Relaxed structures from a DFT study of these cases:
- interstitial B in Mo (Im-3m)
- a neutral Mo vacancy in Mo (Im-3m)
- B trapped at a vacancy in Mo (Im-3m)
- B migration by the interstitial mechanism in Mo (Im-3m)

They can include metastable forms, forms that only their symmetry keeps from distorting, and reference structures, such as a clean host or a free molecule. Many lattices were held, and may come from another functional. Learned potentials proposed many of the starting structures, and made any amorphous part.

A supercell (1 B and 108 Mo atoms), relaxed in r2SCAN:
109
Lattice="0 -9.4642 -9.4642 9.4642 -9.4642 0 -9.4642 -9.4642 0" pbc="T T T"
Mo -3.159 -22.087 -9.458
Mo 0 -22.093 -9.452
Mo 3.158 -22.087 -9.458
Mo -3.165 -18.929 -9.453
Mo 3.165 -18.929 -9.453
Mo -3.159 -15.77 -9.458
Mo 0 -15.764 -9.452
Mo 3.158 -15.77 -9.458
Mo 0 -18.929 -9.439
Mo -1.575 -23.679 -7.886
Mo 1.575 -23.679 -7.886
Mo -4.751 -20.503 -7.886
Mo -1.586 -20.513 -7.886
Mo 1.586 -20.513 -7.886
Mo 4.751 -20.503 -7.886
Mo -7.91 -17.373 -7.886
Mo -4.751 -17.354 -7.886
Mo 4.751 -17.354 -7.886
Mo 7.909 -17.373 -7.886
Mo -1.586 -17.344 -7.886
Mo 1.586 -17.344 -7.886
Mo -4.732 -14.197 -7.886
Mo -1.575 -14.178 -7.886
Mo 1.575 -14.178 -7.886
Mo 4.732 -14.196 -7.886
Mo -1.555 -11.02 -7.886
Mo 1.555 -11.02 -7.886
B -0.001 -9.465 -7.886
Mo 0 -22.093 -6.32
Mo -3.165 -18.929 -6.319
Mo 0 -18.929 -6.333
Mo 3.165 -18.929 -6.318
Mo -6.307 -15.771 -6.305
Mo -3.159 -15.77 -6.314
Mo 0 -15.764 -6.32
Mo 3.158 -15.77 -6.314
Mo 6.307 -15.771 -6.306
Mo -6.306 -12.623 -6.314
Mo -3.158 -12.622 -6.305
Mo 0 -12.614 -6.284
Mo 3.157 -12.622 -6.305
Mo 6.305 -12.623 -6.314
Mo -3.152 -9.464 -6.285
Mo 3.152 -9.464 -6.285
Mo 0 -6.315 -6.284
Mo 0 -9.464 -5.895
Mo -1.582 -20.51 -4.756
Mo 1.582 -20.51 -4.756
Mo -1.582 -17.347 -4.756
Mo 1.581 -17.347 -4.756
Mo -4.73 -17.349 -4.735
Mo 4.73 -17.349 -4.735
Mo -7.885 -14.194 -4.734
Mo -4.732 -14.197 -4.734
Mo -1.579 -14.199 -4.734
Mo 1.579 -14.199 -4.734
Mo 4.732 -14.196 -4.735
Mo 7.885 -14.194 -4.734
Mo -1.613 -11.077 -4.672
Mo 1.613 -11.077 -4.672
Mo -4.734 -11.044 -4.735
Mo 4.734 -11.044 -4.735
Mo -1.613 -7.851 -4.672
Mo 1.613 -7.851 -4.672
Mo 0 -18.929 -3.26
Mo 0 -22.09 -3.18
Mo -3.165 -18.929 -3.18
Mo 3.165 -18.929 -3.18
Mo -3.164 -15.766 -3.165
Mo 0 -15.767 -3.18
Mo 3.163 -15.766 -3.165
Mo -6.301 -12.627 -3.165
Mo 6.3 -12.627 -3.165
Mo -6.301 -15.766 -3.142
Mo 6.301 -15.766 -3.142
Mo -3.164 -12.627 -3.142
Mo 0 -12.626 -3.127
Mo 3.163 -12.627 -3.142
Mo -3.165 -9.464 -3.127
Mo 3.165 -9.464 -3.127
Mo 0 -6.303 -3.127
Mo 0 -9.464 -3.047
Mo -1.613 -17.316 -1.636
Mo 1.613 -17.316 -1.636
Mo -4.732 -14.196 -1.573
Mo -1.579 -14.194 -1.574
Mo 1.579 -14.194 -1.574
Mo 4.732 -14.196 -1.573
Mo -7.851 -11.077 -1.636
Mo 7.851 -11.077 -1.636
Mo -4.73 -11.044 -1.573
Mo -1.582 -11.046 -1.552
Mo 1.582 -11.046 -1.552
Mo 4.73 -11.044 -1.572
Mo -4.73 -7.885 -1.573
Mo -1.582 -7.883 -1.552
Mo 1.581 -7.883 -1.552
Mo 4.73 -7.885 -1.573
Mo -1.579 -4.735 -1.574
Mo 1.579 -4.735 -1.574
Mo 0 -18.929 -0.413
Mo -3.157 -15.771 -0.002
Mo 0 -15.779 -0.024
Mo 3.157 -15.771 -0.002
Mo -6.313 -9.464 -0.023
Mo 6.312 -9.464 -0.023
Mo -3.158 -3.158 -0.002
Mo 3.157 -3.158 -0.002
Mo 0 -3.15 -0.024

A supercell (1 B and 107 Mo atoms), relaxed in r2SCAN:
108
Lattice="0 -9.4642 -9.4642 9.4642 -9.4642 0 -9.4642 -9.4642 0" pbc="T T T"
Mo -1.575 -23.665 -7.888
Mo 1.578 -23.669 -7.887
Mo -4.735 -20.508 -7.885
Mo -1.579 -20.507 -7.886
Mo 1.575 -20.508 -7.884
Mo 4.729 -20.504 -7.888
Mo -7.893 -17.369 -7.905
Mo 4.729 -17.352 -7.888
Mo 7.894 -17.364 -7.898
Mo -4.735 -17.349 -7.885
Mo -1.579 -17.35 -7.886
Mo 1.575 -17.349 -7.884
Mo -4.731 -14.193 -7.89
Mo -1.575 -14.192 -7.888
Mo 1.578 -14.187 -7.887
Mo 4.733 -14.199 -7.89
Mo -1.57 -11.029 -7.898
Mo 1.571 -11.022 -7.906
Mo -0.01 -9.464 -6.359
Mo -0.002 -22.085 -6.308
Mo -3.159 -18.928 -6.307
Mo -0.002 -18.928 -6.291
Mo 3.152 -18.928 -6.307
Mo 6.31 -18.928 -6.316
Mo -6.313 -15.774 -6.312
Mo -3.157 -15.77 -6.306
Mo -0.002 -15.772 -6.308
Mo 3.155 -15.771 -6.309
Mo 6.317 -15.781 -6.319
Mo 9.463 -15.778 -6.315
Mo -6.309 -12.621 -6.308
Mo -3.147 -12.611 -6.319
Mo -0.002 -12.614 -6.315
Mo 3.151 -12.618 -6.312
Mo 6.307 -12.623 -6.306
Mo 3.152 -9.464 -6.312
Mo -1.575 -20.504 -4.728
Mo 1.577 -20.505 -4.725
Mo -4.731 -17.354 -4.73
Mo -1.575 -17.352 -4.728
Mo 1.578 -17.352 -4.725
Mo 4.733 -17.354 -4.735
Mo -7.892 -14.196 -4.732
Mo -4.734 -14.196 -4.732
Mo -1.576 -14.196 -4.732
Mo 1.572 -14.196 -4.732
Mo 4.73 -14.196 -4.732
Mo 7.889 -14.196 -4.732
Mo -4.731 -11.038 -4.735
Mo -1.575 -11.04 -4.737
Mo 1.577 -11.041 -4.74
Mo 4.733 -11.038 -4.73
Mo -1.575 -7.888 -4.737
Mo 1.578 -7.887 -4.74
Mo -6.309 -15.771 -3.156
Mo -0.002 -15.778 -3.15
Mo 3.151 -15.774 -3.153
Mo 6.307 -15.77 -3.159
Mo -6.313 -12.618 -3.152
Mo -3.157 -12.623 -3.159
Mo -0.002 -12.62 -3.157
Mo 3.155 -12.621 -3.156
Mo 9.462 -12.614 -3.15
Mo -6.312 -9.464 -3.153
Mo -3.159 -9.464 -3.158
Mo -0.002 -9.464 -3.174
Mo 3.153 -9.464 -3.158
Mo -0.002 -6.308 -3.157
Mo -0.01 -18.928 -3.106
Mo -3.147 -15.781 -3.146
Mo 6.317 -12.611 -3.146
Mo 6.31 -9.464 -3.149
Mo -1.57 -17.364 -1.567
Mo 1.572 -17.369 -1.56
Mo -4.731 -14.199 -1.575
Mo -1.575 -14.201 -1.577
Mo 1.578 -14.205 -1.577
Mo 4.733 -14.193 -1.575
Mo -7.894 -11.022 -1.559
Mo -4.735 -11.043 -1.58
Mo -1.579 -11.043 -1.579
Mo 1.575 -11.043 -1.581
Mo 4.729 -11.04 -1.577
Mo 7.894 -11.028 -1.567
Mo -4.734 -7.884 -1.58
Mo -1.579 -7.885 -1.579
Mo 1.575 -7.885 -1.581
Mo 4.729 -7.888 -1.577
Mo -1.575 -4.727 -1.576
Mo 1.578 -4.723 -1.577
Mo -0.013 -15.817 0
Mo 3.152 -15.774 0
Mo -3.158 -12.62 0
Mo -0.003 -12.633 0
Mo 3.151 -12.62 0
Mo 6.308 -12.613 0
B -8.935 -9.461 -0.001
Mo -6.339 -9.463 0
Mo -3.168 -9.464 0
Mo 0 -9.464 0
Mo 3.164 -9.464 0
Mo 6.34 -9.464 0
Mo -3.158 -6.308 0
Mo -0.003 -6.296 0
Mo 3.151 -6.308 0
Mo 6.308 -6.315 0
Mo 3.151 -3.154 0
Mo -0.013 -3.112 0
